Relaxed structures: FrPbF3

In FrPbF3, a fraction x of the Fr atoms was replaced by Cs. Every composition used one cell of 10 atoms with 2 of these sites, and the atoms and the lattice relaxed.

FrPbF3 (Pm-3m), relaxed in MS-PBEl (VASP):
{"group": "Pm-3m", "cell": {"a": 4.93}, "sites": [["F", "3c", 0, 0.5, 0.5], ["Fr", "1a", 0, 0, 0], ["Pb", "1b", 0.5, 0.5, 0.5]]}

FrCsPb2F6 (Fm-3m), relaxed in PBEsol (our DFT code):
{"group": "Fm-3m", "cell": {"a": 9.647}, "sites": [["Cs", "4a", 0, 0, 0], ["F", "24d", 0, 0.25, 0.25], ["Fr", "4b", 0, 0, 0.5], ["Pb", "8c", 0.25, 0.25, 0.25]]}

FrCsPb2F6 (Fm-3m), relaxed in MS-PBEl (VASP):
{"group": "Fm-3m", "cell": {"a": 9.842}, "sites": [["Cs", "4a", 0, 0, 0], ["F", "24d", 0, 0.25, 0.25], ["Fr", "4b", 0, 0, 0.5], ["Pb", "8c", 0.25, 0.25, 0.25]]}

FrCsPb2F6 (Fm-3m), relaxed in r2SCAN+rVV10 (our DFT code):
{"group": "Fm-3m", "cell": {"a": 9.622}, "sites": [["Cs", "4a", 0, 0, 0], ["F", "24d", 0, 0.25, 0.25], ["Fr", "4b", 0, 0, 0.5], ["Pb", "8c", 0.25, 0.25, 0.25]]}

CsPbF3 (Pm-3m), relaxed in MS-PBEl (VASP):
{"group": "Pm-3m", "cell": {"a": 4.913}, "sites": [["Cs", "1a", 0, 0, 0], ["F", "3c", 0, 0.5, 0.5], ["Pb", "1b", 0.5, 0.5, 0.5]]}
